Relaxed surfaces of Zr2Zn3Ni4 (C2/m)

Miller indices refer to the conventional cell with roughly a = 4.9 Å, b = 8.6 Å, c = 6.4 Å, beta = 107.0°. A slab's termination, or an adsorbate's site, needn't be the most stable one. Unless it was free, the lattice is the bulk crystal's, which may come from another functional.

A (001) slab (12 Ni, 9 Zn and 6 Zr atoms), relaxed in r2SCAN with the first 13 atoms held:
27
Lattice="4.8007 0 0 2.4003 4.1943 0 0 0 31.6383" pbc="T T F"
Zr 0.391 0 11.817
Zn 2.849 0 13.66
Zn 1.649 2.097 13.66
Zn 4.049 2.097 13.66
Zr 0.506 0 15.504
Ni 2.829 1.394 15.797
Ni 5.229 2.801 15.797
Ni 0.917 1.394 17.685
Ni 3.317 2.801 17.685
Zr 3.239 0 17.978
Zn 0.897 0 19.821
Zn 2.097 2.097 19.821
Zn 4.497 2.097 19.821
Zn 1.222 2.084 7.49
Zn 3.622 2.11 7.49
Zn 0.03 0 7.554
Zr 2.488 0 9.351
Ni 4.799 1.382 9.622
Ni 2.399 2.813 9.622
Ni 2.857 1.383 11.522
Ni 5.258 2.811 11.522
Zr 3.312 0 21.69
Ni 0.894 1.327 21.964
Ni 3.295 2.867 21.964
Ni 3.452 1.332 23.766
Ni 5.852 2.863 23.766
Zr 1.014 0 24.103

A (13-2) slab (40 Ni, 30 Zn and 20 Zr atoms), relaxed in r2SCAN:
90
Lattice="8.3335 0 0 3.4472 14.5292 0 0 0 25.245" pbc="T T F"
Zn 5.541 13.076 7.468
Zn 5.606 4.737 8.323
Zn 3.519 11.949 8.321
Zn 7.547 11.889 8.253
Zn 1.915 4.694 8.357
Ni 1.041 2.181 8.605
Zr 7.894 6.874 8.556
Ni 2.822 9.402 8.635
Zr 9.641 14.104 8.583
Ni 6.547 2.129 8.665
Zr 3.782 2.286 8.705
Ni 8.229 9.412 8.66
Zr 5.498 9.599 8.705
Ni 2.42 7.069 8.805
Ni 4.03 14.379 8.789
Ni 5.247 7.065 8.883
Ni 7.03 14.277 8.858
Zn 7.932 4.047 9.239
Zn 9.693 11.269 9.308
Ni 2.337 0.964 10.513
Ni 5.123 0.962 10.465
Zn 1.639 3.455 10.546
Zn 5.827 3.498 10.543
Zr 3.69 5.605 10.49
Ni 6.846 8.232 10.453
Zr 5.411 12.871 10.497
Ni 9.244 5.836 10.579
Ni 4.066 8.233 10.556
Zn 3.393 10.733 10.557
Zn 7.566 10.771 10.552
Ni 10.999 13.11 10.63
Zr 7.943 1.183 10.732
Ni 6.615 5.826 10.668
Zr 9.692 8.404 10.711
Ni 8.348 13.083 10.689
Zn 3.738 2.791 11.589
Zn 5.48 10.053 11.588
Zr 7.86 4.354 12.524
Ni 2.715 6.945 12.544
Ni 8.223 6.933 12.53
Zr 9.591 11.614 12.549
Ni 4.4 14.215 12.524
Ni 9.93 14.203 12.532
Zn 1.647 2.134 12.618
Zn 5.811 2.154 12.627
Zn 3.376 9.415 12.627
Zn 7.546 9.395 12.618
Ni 2.308 4.604 12.701
Ni 5.134 4.617 12.715
Zr 5.496 7.196 12.721
Ni 4.071 11.863 12.721
Ni 6.874 11.875 12.714
Zr 7.213 14.464 12.696
Zn 7.876 1.496 13.657
Zn 9.618 8.759 13.656
Zr 3.665 3.145 14.534
Zr 5.414 10.367 14.513
Ni 6.742 5.723 14.577
Ni 5.805 12.969 14.615
Ni 8.455 12.996 14.556
Zn 1.63 0.816 14.688
Zn 5.79 0.779 14.693
Ni 0.957 3.317 14.689
Ni 4.113 5.713 14.666
Zn 3.384 8.094 14.699
Zn 7.529 8.052 14.702
Ni 2.686 10.585 14.732
Zr 11.393 13.207 14.748
Ni 6.511 3.318 14.792
Zr 9.666 5.945 14.755
Ni 8.233 10.587 14.78
Zn 3.663 0.281 15.937
Zn 5.425 7.502 16.006
Ni 2.603 4.481 16.44
Ni 8.11 4.485 16.362
Ni 9.774 11.802 16.387
Zr 7.859 1.95 16.54
Zr 9.575 9.263 16.54
Ni 4.44 11.699 16.456
Ni 2.201 2.148 16.61
Ni 5.128 2.138 16.586
Ni 3.982 9.369 16.64
Ni 6.81 9.42 16.58
Zr 5.462 4.676 16.689
Zr 7.163 11.975 16.662
Zn 7.751 6.813 16.922
Zn 3.108 6.855 16.888
Zn 4.951 14.13 16.924
Zn 9.256 14.19 16.992
Zn 11.263 13.003 17.777

A (131) slab (40 Ni, 30 Zn and 20 Zr atoms), relaxed in r2SCAN:
90
Lattice="8.3335 0 0 3.3365 14.0716 0 0 0 25.5782" pbc="T T F"
Zn 2.124 1.259 7.457
Zn 4.121 2.411 8.304
Zn 8.43 2.366 8.392
Zn 6.035 9.345 8.443
Zn 9.768 9.304 8.379
Zr 6.323 0.236 8.556
Zr 3.84 7.241 8.571
Ni 4.792 4.902 8.743
Ni 9.187 6.937 8.667
Ni 6.559 6.965 8.722
Ni 10.6 11.934 8.735
Ni 3.934 13.986 8.685
Ni 6.965 14.019 8.71
Ni 7.686 4.909 8.77
Ni 5.166 11.989 8.757
Zr 2.001 4.637 8.882
Zr 7.836 11.66 8.88
Zn 3.723 10.034 9.272
Zn 6.25 2.993 9.386
Zr 2.095 1.353 10.547
Zr 7.911 8.395 10.526
Ni 4.839 1.119 10.636
Ni 7.556 1.086 10.633
Zn 4.15 3.466 10.648
Zn 8.295 3.481 10.636
Ni 2.317 8.12 10.582
Ni 5.009 8.131 10.623
Zn 5.736 10.534 10.624
Zn 9.968 10.497 10.636
Ni 3.426 5.987 10.748
Ni 9.206 13.015 10.719
Ni 9.031 5.982 10.812
Ni 6.482 13.004 10.793
Zr 6.152 5.743 10.89
Zr 3.62 12.749 10.888
Zn 2.04 4.077 11.739
Zn 7.839 11.096 11.738
Zr 6.229 2.494 12.607
Zr 3.705 9.531 12.576
Ni 3.404 2.199 12.736
Ni 6.407 9.227 12.734
Ni 9.227 9.234 12.729
Ni 1.744 0.093 12.826
Ni 7.28 0.102 12.843
Ni 0.607 2.209 12.753
Zn 4.109 4.664 12.802
Zn 8.277 4.677 12.784
Ni 4.794 7.14 12.849
Ni 7.614 7.146 12.845
Zn 5.744 11.696 12.794
Zn 9.912 11.709 12.777
Zr 1.982 6.842 13.002
Zr 7.792 13.879 12.971
Zn 6.182 5.277 13.84
Zn 3.647 12.296 13.839
Zr 2.067 3.624 14.69
Zr 7.869 10.63 14.688
Ni 7.539 3.369 14.785
Ni 4.99 10.392 14.766
Ni 10.595 10.386 14.83
Ni 3.128 1.216 14.945
Ni 5.845 1.183 14.942
Ni 4.815 3.358 14.859
Zn 4.053 5.877 14.942
Zn 5.726 12.892 14.942
Zn 9.871 12.907 14.93
Zr 0.256 0.948 15.031
Zn 8.285 5.839 14.954
Ni 9.012 8.242 14.955
Ni 3.37 8.253 14.996
Zr 6.11 7.978 15.053
Zn 7.771 13.38 16.192
Zn 1.964 6.339 16.306
Zr 6.184 4.713 16.698
Zr 3.686 11.737 16.696
Ni 3.421 4.439 16.843
Ni 8.855 4.385 16.821
Ni 6.335 11.464 16.808
Ni 9.229 11.471 16.835
Ni 1.754 2.387 16.893
Ni 7.056 2.354 16.868
Ni 4.834 9.436 16.911
Ni 7.462 9.408 16.857
Zr 4.361 2.065 17.022
Zr 10.181 9.132 17.008
Zn 7.986 7.028 17.135
Zn 4.253 7.069 17.199
Zn 5.591 14.007 17.186
Zn 9.9 13.962 17.274
Zn 8.56 1.042 18.121

A (22-1) slab (20 Ni, 15 Zn and 10 Zr atoms), relaxed in r2SCAN:
45
Lattice="4.8326 0 0 -0.4454 12.3455 0 0 0 25.0022" pbc="T T F"
Zn 4.691 0.38 8.062
Ni 0.933 2.623 8.114
Zn -0.164 6.582 8.103
Zn 2.262 0.427 8.164
Ni 0.628 10.568 8.167
Zr 2.317 4.708 8.539
Zr 2.195 8.499 8.462
Ni 3.477 2.467 8.974
Ni 3.157 10.692 9.104
Ni -0.226 8.735 9.642
Ni -0.131 4.459 9.731
Zn 1.035 6.623 10.348
Zn 3.631 0.447 10.365
Zn 3.475 6.628 10.375
Zr 1.169 2.286 10.489
Zr 0.814 10.979 10.553
Ni 2.203 8.769 11
Ni 2.28 4.545 11.165
Ni 3.66 2.642 11.705
Ni 3.281 10.707 11.872
Zn 0.064 0.525 12.501
Zn 2.48 0.525 12.501
Zr -0.111 4.876 12.52
Zn 2.257 6.698 12.501
Zr -0.208 8.521 12.483
Ni 1.234 2.689 13.13
Ni 0.855 10.754 13.297
Ni 2.234 8.852 13.837
Ni 2.311 4.628 14.002
Zr 3.701 2.417 14.449
Zr 3.346 11.111 14.513
Zn 1.329 0.603 14.637
Zn 1.04 6.768 14.627
Zn 3.479 6.773 14.654
Ni -0.187 8.938 15.271
Ni -0.092 4.661 15.36
Ni 1.358 2.704 15.898
Ni 1.038 10.929 16.028
Zr 2.319 4.897 16.54
Zr 2.197 8.688 16.463
Zn 2.698 0.624 16.838
Ni 3.886 2.829 16.835
Zn 0.269 0.671 16.94
Zn -0.154 6.814 16.899
Ni 3.581 10.773 16.888

A (131) slab (20 Ni, 15 Zn and 10 Zr atoms), relaxed in r2SCAN with the first 18 atoms held:
45
Lattice="7.4663 0 0 2.7887 7.853 0 0 0 24.6624" pbc="T T F"
Zr 6.923 2.408 10.531
Ni 8.087 4.869 10.642
Ni 9.021 7.489 10.635
Zn 4.148 1.12 10.673
Ni 2.064 2.603 10.712
Zn 5.542 5.046 10.673
Ni 2.998 5.224 10.705
Zr 4.162 7.684 10.815
Zn 4.292 3.269 11.731
Zr 7.211 6.708 12.647
Ni 5.586 1.315 12.758
Zn 3.042 1.493 12.789
Ni 7.964 1.67 12.82
Ni 6.521 3.936 12.751
Zn 4.436 5.419 12.789
Ni 9.818 6.903 12.827
Zr 1.662 4.131 12.931
Zn 4.581 7.569 13.847
Zn 6.888 2.435 7.445
Zn 6.611 4.693 8.329
Zn 5.262 0.844 8.417
Ni 0.3 0.563 8.649
Ni 1.265 3.341 8.637
Zr 9.387 6.015 8.556
Ni 2.621 1.016 8.742
Ni 4.482 6.14 8.707
Zr 3.814 3.418 8.826
Zn 6.76 6.866 9.445
Zr 4.749 3.132 14.71
Ni 4.02 0.369 14.785
Ni 5.9 5.619 14.845
Zn 1.931 1.899 14.934
Zn 3.273 5.762 14.92
Zr 6.677 0.558 15.042
Ni 7.383 3.379 14.952
Ni 8.286 5.915 15.004
Zn 2.128 3.971 16.284
Zr 5.125 7.387 16.676
Ni 3.447 1.958 16.83
Ni 4.412 4.708 16.844
Ni 5.775 2.309 16.855
Ni 7.672 7.702 16.912
Zr 6.942 4.766 17.014
Zn 0.73 1.995 17.129
Zn 9.716 6.369 17.195

A (130) slab (40 Ni, 30 Zn and 20 Zr atoms), relaxed in r2SCAN:
90
Lattice="8.3335 0 0 3.3734 12.4767 0 0 0 26.9304" pbc="T T F"
Zn 3.829 0.108 7.47
Zn 3.693 12.329 7.516
Zn 6.266 0.227 8.383
Ni 4.922 2.336 8.549
Zn 7.954 6.481 8.45
Zr 1.988 2.058 8.641
Ni 7.635 2.344 8.597
Zr 3.69 8.471 8.604
Ni 6.71 8.704 8.576
Ni 9.301 8.711 8.66
Ni 8.205 10.73 9.019
Ni 9.167 4.327 9.118
Ni 10.933 10.655 9.05
Ni 6.571 4.362 9.152
Zr 3.847 4.577 9.175
Zr 5.541 10.954 9.189
Zn 10.08 6.583 9.573
Zn 5.803 6.666 9.604
Zn 4.22 0.431 9.93
Zn 8.268 0.424 9.907
Ni 3.46 2.692 10.824
Zr 7.878 8.648 10.793
Ni 5.118 8.937 10.754
Ni 10.743 8.925 10.784
Zr 6.204 2.392 10.85
Ni 0.734 2.677 10.861
Zn 3.736 6.806 11.004
Zn 2.068 0.574 11.137
Ni 2.292 4.729 11.358
Ni 5.092 4.716 11.401
Zr 7.93 5.015 11.385
Ni 3.99 10.963 11.411
Zr 9.639 11.278 11.403
Ni 6.838 10.968 11.464
Zn 5.823 6.993 12.164
Zn 9.953 6.99 12.151
Zn 4.138 0.787 12.347
Zn 8.306 0.774 12.331
Zr 3.681 8.995 13.142
Ni 6.509 9.296 13.146
Ni 9.295 9.308 13.108
Zr 2.013 2.76 13.207
Ni 4.86 3.07 13.189
Ni 7.632 3.066 13.171
Zn 7.878 7.188 13.415
Zn 6.217 0.953 13.515
Ni 9.234 5.071 13.741
Zr 3.748 5.381 13.723
Ni 6.462 5.075 13.759
Ni 8.173 11.31 13.822
Ni 10.959 11.321 13.785
Zr 5.454 11.622 13.788
Zn 5.789 7.367 14.599
Zn 9.956 7.354 14.583
Zn 8.272 1.148 14.767
Zn 4.142 1.151 14.779
Zr 6.165 3.126 15.546
Ni 9.002 3.425 15.529
Zr 7.83 9.34 15.527
Ni 10.63 9.65 15.467
Ni 5.144 9.654 15.52
Ni 3.469 3.412 15.573
Zn 3.693 7.567 15.793
Zn 2.026 1.335 15.927
Ni 2.302 5.449 16.107
Ni 5.027 5.464 16.069
Zr 7.891 5.749 16.08
Ni 6.725 11.692 16.146
Zr 9.59 11.97 16.137
Ni 4.016 11.681 16.176
Zn 5.826 7.717 17.023
Zn 9.875 7.71 17
Zn 8.292 1.474 17.326
Zn 4.014 1.558 17.358
Zr 3.593 9.663 17.742
Zr 1.914 3.564 17.755
Ni 4.928 3.814 17.812
Ni 7.524 3.779 17.779
Ni 9.263 9.888 17.911
Ni 6.535 9.963 17.88
Ni 6.46 5.796 18.334
Zr 3.773 6.083 18.289
Ni 8.167 11.906 18.27
Zr 5.445 12.147 18.327
Ni 9.173 5.805 18.381
Ni 10.758 11.914 18.355
Zn 6.141 1.66 18.48
Zn 7.828 7.914 18.548
Zn 5.442 8.289 19.414
Zn 10.265 8.033 19.461

A (10-1) slab (40 Ni, 30 Zn and 20 Zr atoms), relaxed in r2SCAN:
90
Lattice="8.3887 0 0 0 13.5745 0 0 0 25.8934" pbc="T T F"
Zn 0 0.561 7.471
Zr 4.194 1.58 8.346
Zn 1.844 6.178 8.329
Zn 6.545 6.178 8.329
Zr 4.194 8.461 8.307
Zn 1.992 12.856 8.352
Zn 6.397 12.856 8.352
Ni 1.388 8.556 8.637
Ni 7 8.556 8.637
Ni 1.618 1.74 8.684
Ni 6.77 1.74 8.684
Ni 2.846 3.772 8.937
Ni 5.542 3.772 8.937
Zr 0 3.776 8.957
Ni 2.829 10.461 9.067
Ni 5.56 10.461 9.067
Zr 0 10.665 9.082
Zn 4.194 5.755 9.346
Zn 4.194 12.455 9.481
Zr 0 7.37 10.402
Ni 2.881 7.668 10.416
Ni 5.507 7.668 10.416
Zr 0 0.558 10.453
Ni 2.87 0.821 10.578
Ni 5.518 0.821 10.578
Zn 2.106 5.286 10.666
Zn 6.283 5.286 10.666
Zn 2.094 12.043 10.765
Zn 6.295 12.043 10.765
Ni 1.379 2.762 10.956
Ni 7.01 2.762 10.956
Zr 4.194 3.024 11.149
Ni 1.373 9.516 11.057
Ni 7.016 9.516 11.057
Zr 4.194 9.767 11.27
Zn 0 4.73 11.777
Zn 0 11.495 11.892
Zr 4.194 6.475 12.485
Ni 1.404 6.739 12.633
Ni 6.985 6.739 12.633
Zr 4.194 13.221 12.581
Ni 1.399 13.49 12.74
Ni 6.99 13.49 12.74
Zn 2.095 4.287 12.896
Zn 6.293 4.287 12.896
Zn 2.099 11.038 12.998
Zn 6.29 11.038 12.998
Ni 2.795 1.834 13.153
Ni 5.593 1.834 13.153
Zr 0 2.103 13.313
Ni 2.79 8.586 13.261
Ni 5.598 8.586 13.261
Zr 0 8.85 13.409
Zn 4.194 3.829 14.002
Zn 4.194 10.595 14.117
Zr 0 5.558 14.624
Zr 0 12.3 14.745
Ni 2.822 5.808 14.836
Ni 5.567 5.808 14.836
Ni 2.816 12.562 14.938
Ni 5.573 12.562 14.938
Zn 2.1 3.281 15.128
Zn 6.288 3.281 15.128
Zn 2.089 10.039 15.227
Zn 6.3 10.039 15.227
Ni 1.324 0.929 15.316
Ni 7.065 0.929 15.316
Zr 4.194 1.192 15.44
Ni 1.313 7.656 15.477
Ni 7.076 7.656 15.477
Zr 4.194 7.954 15.491
Zn 0 2.869 16.412
Zn 0 9.57 16.547
Zr 4.194 4.66 16.811
Ni 1.366 4.863 16.827
Ni 7.023 4.863 16.827
Zr 4.194 11.548 16.936
Ni 1.348 11.553 16.956
Ni 7.041 11.553 16.956
Ni 2.576 0.01 17.209
Ni 5.813 0.01 17.209
Ni 2.806 6.768 17.256
Ni 5.583 6.768 17.256
Zr 0 0.17 17.548
Zn 2.202 2.468 17.541
Zn 6.186 2.468 17.541
Zr 0 6.864 17.586
Zn 2.351 9.147 17.564
Zn 6.038 9.147 17.564
Zn 4.194 1.189 18.422

A (100) slab (40 Ni, 30 Zn and 20 Zr atoms), relaxed in r2SCAN:
90
Lattice="6.4623 0 0 0 16.7774 0 0 0 26.4412" pbc="T T F"
Zn 0.288 16.765 7.54
Zn 5.985 2.139 8.346
Zr 1.916 4.224 8.299
Zr 1.91 12.556 8.329
Zn 5.981 14.626 8.375
Ni 1.971 1.349 8.533
Zn 6.063 6.5 8.458
Ni 1.925 7.124 8.511
Ni 1.922 9.682 8.521
Zn 6.058 10.3 8.479
Ni 1.968 15.407 8.54
Zr 4.061 16.768 9.229
Ni 3.71 2.797 9.283
Ni 3.692 5.694 9.296
Ni 3.688 11.097 9.331
Ni 3.707 13.974 9.316
Zr 4.008 8.4 9.375
Zn 5.693 4.252 9.527
Zn 5.695 12.528 9.571
Ni 1.309 2.902 10.381
Ni 1.298 5.539 10.396
Ni 1.3 11.247 10.441
Ni 1.311 13.873 10.424
Zr 0.977 16.766 10.431
Zr 0.944 8.401 10.457
Zn 5.452 2.134 10.861
Zn 5.425 6.272 10.922
Zn 5.447 14.632 10.899
Zn 5.421 10.519 10.96
Ni 2.971 1.383 11.372
Ni 2.974 15.387 11.403
Zr 3.287 4.209 11.501
Ni 2.951 7.012 11.462
Ni 2.956 9.775 11.49
Zr 3.29 12.57 11.556
Zn 5 16.773 12.024
Zn 5.001 8.393 12.104
Ni 0.571 1.406 12.694
Zr 0.279 4.199 12.65
Ni 0.579 6.985 12.732
Zr 0.278 12.578 12.712
Ni 0.569 15.364 12.725
Ni 0.577 9.799 12.762
Zn 4.645 2.101 13.166
Zn 4.65 6.292 13.221
Zn 4.65 14.68 13.221
Zn 4.655 10.482 13.275
Zr 2.559 0.005 13.729
Ni 2.261 2.784 13.679
Ni 2.258 5.598 13.71
Ni 2.266 11.177 13.747
Ni 2.268 13.997 13.716
Zr 2.559 8.384 13.791
Zn 4.298 4.19 14.338
Zn 4.3 12.587 14.417
Zr 6.009 0.013 14.886
Zr 6.013 8.374 14.94
Ni 6.343 2.808 14.951
Ni 6.348 5.571 14.979
Ni 6.325 13.973 15.038
Ni 6.329 11.201 15.069
Zn 3.878 2.064 15.481
Zn 3.875 6.311 15.519
Zn 3.853 14.729 15.542
Zn 3.848 10.449 15.58
Ni 1.538 1.336 16
Zr 1.893 4.182 15.985
Ni 1.539 7.044 16.045
Zr 1.86 12.594 16.01
Ni 1.526 15.488 16.017
Ni 1.528 9.681 16.06
Zn 3.604 0.055 16.87
Zn 3.607 8.331 16.914
Ni 5.611 1.486 17.111
Zr 5.292 4.183 17.066
Ni 5.608 6.889 17.145
Ni 5.593 15.386 17.125
Ni 5.589 9.786 17.158
Zr 5.238 12.592 17.212
Ni 0.916 2.902 17.921
Ni 0.912 5.459 17.93
Ni 0.866 11.234 17.908
Ni 0.869 13.954 17.901
Zn 3.241 2.283 17.962
Zn 3.237 6.083 17.983
Zr 0.927 0.027 18.112
Zr 0.922 8.359 18.142
Zn 3.315 10.444 18.096
Zn 3.318 14.735 18.066
Zn 2.549 12.595 18.901

A (10-1) slab (20 Ni, 15 Zn and 10 Zr atoms), relaxed in r2SCAN with the first 15 atoms held:
45
Lattice="6.7873 0 0 0 8.3887 0 0 0 25.1723" pbc="T T F"
Zn 1.007 4.194 11.136
Zr 6.098 0 11.857
Ni 5.864 2.801 12.051
Ni 5.864 5.588 12.051
Zn 1.511 2.097 12.226
Zn 1.511 6.292 12.226
Ni 3.946 1.394 12.4
Ni 3.946 6.995 12.4
Zr 3.712 4.194 12.594
Zn 2.015 0 13.315
Zr 0.318 4.194 14.036
Ni 0.084 1.394 14.23
Ni 0.084 6.995 14.23
Zn 2.519 2.097 14.404
Zn 2.519 6.292 14.404
Zr 4.126 0 7.633
Zn 6.363 2.29 7.665
Zn 6.363 6.098 7.665
Ni 3.998 2.75 7.959
Ni 3.998 5.639 7.959
Ni 2.025 1.368 8.277
Zr 1.873 4.194 8.316
Ni 2.025 7.02 8.277
Zn 0.044 0 8.711
Zr 5.181 4.194 9.711
Ni 4.896 1.329 9.801
Ni 4.896 7.06 9.801
Zn 0.472 2.091 10.02
Zn 0.472 6.298 10.02
Ni 2.981 2.827 10.267
Ni 2.981 5.562 10.267
Zr 2.722 0 10.462
Ni 4.902 2.852 14.58
Ni 4.902 5.537 14.58
Zr 4.651 0 14.726
Zn 3.053 4.194 15.673
Zr 1.13 0 16.195
Ni 1.095 2.852 16.214
Ni 1.095 5.537 16.214
Ni 5.865 1.626 16.478
Ni 5.865 6.762 16.478
Zn 3.414 1.959 16.816
Zr 5.708 4.194 16.829
Zn 3.414 6.43 16.816
Zn 4.753 0 17.722

A (20-1) slab (20 Ni, 15 Zn and 10 Zr atoms), relaxed in r2SCAN with the first 18 atoms held:
45
Lattice="7.4663 0 0 2.7537 6.9399 0 0 0 25.948" pbc="T T F"
Zn 6.504 1.882 11.266
Zn 4.148 5.352 11.266
Ni 2.833 0.239 12.288
Ni 1.267 2.545 12.288
Zr 6.923 4.701 12.387
Zn 0.288 0.196 12.463
Zr 3.874 2.631 12.539
Ni 5.21 0.153 12.638
Ni 2.064 4.787 12.638
Zn 6.649 1.98 13.66
Zn 4.292 5.45 13.66
Ni 8.087 3.807 14.682
Ni 6.521 6.113 14.682
Zr 1.957 1.329 14.781
Zn 5.542 3.764 14.857
Zr 9.128 6.199 14.933
Ni 4.564 1.415 15.032
Ni 2.998 3.72 15.032
Zn 0.057 0.039 7.508
Zr 6.826 4.635 7.775
Ni 2.59 0.213 7.89
Ni 1.153 2.328 7.89
Zr 3.66 2.485 7.92
Ni 9.295 4.69 8.071
Ni 7.788 6.91 8.071
Zn 6.38 1.877 8.669
Zn 4.097 5.238 8.669
Ni 7.811 3.668 9.96
Ni 6.29 5.908 9.96
Zr 1.674 1.137 10.085
Zn 5.297 3.597 10.07
Ni 4.301 1.275 10.194
Ni 2.772 3.528 10.194
Zr 8.899 6.043 10.228
Zn 6.816 2.07 16.07
Zn 4.438 5.572 16.07
Ni 3.151 0.359 16.992
Ni 1.496 2.797 16.992
Zr 7.185 4.879 17.095
Zr 4.086 2.775 17.239
Ni 5.601 0.328 17.251
Ni 2.371 5.085 17.251
Zn 0.681 0.462 17.522
Zn 6.726 2.356 18.525
Zn 4.671 5.383 18.525

A (041) slab (24 Ni, 18 Zn and 12 Zr atoms), relaxed in r2SCAN:
54
Lattice="4.8007 0 0 1.5035 13.0153 0 0 0 26.188" pbc="T T F"
Ni 0.101 0.278 7.725
Zn 4.938 2.766 7.868
Zr 2.662 4.97 7.864
Zn 5.323 9.214 7.861
Zn 2.902 9.176 7.982
Ni 4.227 11.441 8.295
Ni 1.57 7.129 8.522
Zr 2.56 0.969 8.767
Ni 4.999 5.182 8.841
Ni 4.042 7.362 9.241
Zr 1.818 11.644 9.582
Zn 1.313 3.363 10.026
Ni 4.882 1.173 10.134
Zn 3.713 3.382 10.052
Zn 4.277 9.772 10.068
Ni 2.466 5.621 10.242
Ni 4.289 12.344 10.747
Zr 1.956 8.185 10.783
Ni 2.456 1.585 11.462
Zr 4.803 5.825 11.528
Zn 2.483 4.014 12.103
Ni 4.274 8.325 12.143
Zn 3.089 10.57 12.101
Zn 5.476 10.567 12.081
Ni 1.908 12.814 12.098
Zr 4.908 2.306 12.662
Ni 2.481 6.522 12.749
Ni 1.871 8.772 13.44
Zr 4.245 12.988 13.526
Ni 4.879 6.968 14.045
Ni 2.444 2.48 14.09
Zn 1.264 4.724 14.087
Zn 3.677 4.727 14.107
Zn 1.87 11.279 14.085
Ni 0.392 0.694 14.726
Zr 4.35 9.469 14.66
Ni 4.864 2.95 15.441
Zr 2.396 7.108 15.405
Ni 1.886 9.672 15.946
Ni 2.767 1.105 16.054
Zn 4.876 5.521 16.12
Zn 5.44 11.911 16.136
Zn 3.039 11.931 16.163
Zr 2.534 3.649 16.606
Ni 5.111 7.932 16.947
Ni 4.154 10.111 17.348
Zr 0.289 1.309 17.421
Ni 2.782 8.165 17.666
Ni 4.925 3.853 17.893
Zn 1.45 6.117 18.206
Zn 3.83 6.079 18.327
Zr 1.69 10.324 18.324
Zn 4.215 12.527 18.32
Ni 2.748 2.001 18.463

A (221) slab (24 Ni, 18 Zn and 12 Zr atoms), relaxed in r2SCAN:
54
Lattice="4.8326 0 0 -0.5091 14.4528 0 0 0 25.4197" pbc="T T F"
Zr 0.661 14.008 7.797
Zn -0.063 2.245 8.018
Zn 2.366 2.198 8.074
Ni 1.181 4.602 8.076
Zn 2.23 9.176 8.089
Ni 2.333 12.229 8.538
Ni 2.254 6.84 8.56
Ni 3.561 0.128 8.809
Zr 3.572 4.759 9.209
Zr -0.221 7.823 9.345
Zn 0.898 10.578 9.742
Ni -0.329 12.786 9.654
Ni 1.122 0.745 9.946
Zn 3.325 10.489 9.947
Zn 1.145 3.212 10.029
Ni 1.064 5.809 10.254
Ni 2.072 8.374 10.565
Zr 2.077 13.174 10.87
Zr 3.568 1.78 11.013
Ni 3.517 6.56 11.315
Ni -0.309 9.024 11.677
Zn -0.263 11.527 11.783
Zn -0.097 4.329 11.883
Zn 2.318 4.353 11.86
Ni -0.31 14.183 11.922
Ni 1.114 2.134 12.328
Zr 1.074 7 12.666
Zr 2.153 10.028 12.754
Ni 2.622 0.441 13.092
Ni 3.537 2.844 13.498
Zn 3.323 12.698 13.537
Zn 3.489 5.5 13.637
Zn 0.909 12.674 13.56
Ni 3.536 8.003 13.742
Ni -0.291 10.467 14.105
Zr 0.168 0.795 14.407
Zr 1.15 3.854 14.55
Ni 1.154 8.654 14.855
Ni 2.163 11.218 15.166
Zn 2.082 13.816 15.391
Ni 2.613 1.829 15.473
Zn -0.098 6.539 15.473
Zn 2.329 6.449 15.678
Ni 3.556 4.241 15.765
Zr 3.448 9.204 16.075
Zr -0.346 12.269 16.211
Ni 0.175 2.447 16.611
Ni 0.894 4.798 16.882
Ni 0.973 10.188 16.86
Zn 1.37 0.377 17.346
Zn 0.997 7.851 17.331
Ni 2.045 12.426 17.344
Zn 3.799 0.33 17.402
Zr 2.566 3.02 17.622

A (20-1) slab (20 Ni, 15 Zn and 10 Zr atoms), relaxed in r2SCAN with the first 11 atoms held:
45
Lattice="7.4663 0 0 2.7537 6.9399 0 0 0 26.9701" pbc="T T F"
Zn 6.793 2.078 12.288
Zn 4.436 5.548 12.288
Ni 3.121 0.435 13.31
Ni 1.555 2.741 13.31
Zr 7.211 4.897 13.409
Zn 0.577 0.392 13.485
Zr 4.162 2.826 13.561
Ni 5.499 0.348 13.66
Ni 2.352 4.982 13.66
Zn 6.937 2.175 14.682
Zn 4.581 5.645 14.682
Zn 4.367 5.331 7.454
Zn 0.246 0.292 8.467
Zr 7.065 4.794 8.744
Ni 2.803 0.312 8.759
Ni 1.435 2.526 8.885
Zr 3.969 2.675 8.877
Ni 2.166 4.881 8.953
Ni 5.248 0.178 9.077
Zn 6.654 2.064 9.711
Zn 4.317 5.5 9.896
Ni 8.093 3.867 10.971
Ni 6.561 6.111 10.952
Zr 1.968 1.328 11.064
Zn 5.577 3.774 11.076
Ni 4.583 1.457 11.232
Ni 3.032 3.72 11.206
Zr 9.173 6.233 11.205
Ni 8.328 4 15.738
Zr 2.196 1.496 15.765
Ni 6.797 6.277 15.764
Zn 5.808 3.931 15.894
Zr 9.414 6.383 15.906
Ni 4.794 1.626 15.999
Ni 3.273 3.879 16.018
Zn 4.669 5.739 17.074
Zn 7.001 2.299 17.259
Ni 1.806 2.911 17.893
Ni 3.284 0.57 18.018
Ni 5.742 0.381 18.085
Zr 7.423 5.021 18.093
Zr 4.311 2.924 18.226
Ni 2.584 5.232 18.211
Zn 0.792 0.662 18.503
Zn 4.808 5.63 19.516

A (11-1) slab (12 Ni, 9 Zn and 6 Zr atoms), relaxed in r2SCAN with the first 9 atoms held:
27
Lattice="4.8326 0 0 -1.415 6.6381 0 0 0 25.4764" pbc="T T F"
Ni 3.668 3.786 11.367
Zn 0.032 1.552 11.536
Zn 2.448 1.552 11.536
Ni -0.186 5.956 11.706
Zr 1.227 4.057 12.83
Ni 2.233 6.472 12.99
Zn 3.672 2.328 13.47
Ni 3.697 4.822 13.949
Zr 1.285 0.599 14.11
Zn 2.406 0.08 7.494
Zn 3.389 6.562 7.564
Ni 1.163 2.278 7.803
Ni 2.063 4.525 8.087
Zr 3.608 2.604 8.991
Ni -0.22 4.944 9.083
Zn 1.227 0.725 9.589
Ni 1.24 3.282 10.133
Zr 2.252 5.709 10.271
Ni 1.301 5.296 15.141
Ni 3.731 0.843 15.501
Zn 2.467 3.104 15.456
Zn 0.058 3.159 15.456
Zr 3.628 5.529 16.675
Ni 1.204 1.402 16.782
Ni 1.245 6.252 17.388
Zn 1.275 3.836 17.643
Zr 3.686 1.885 17.779
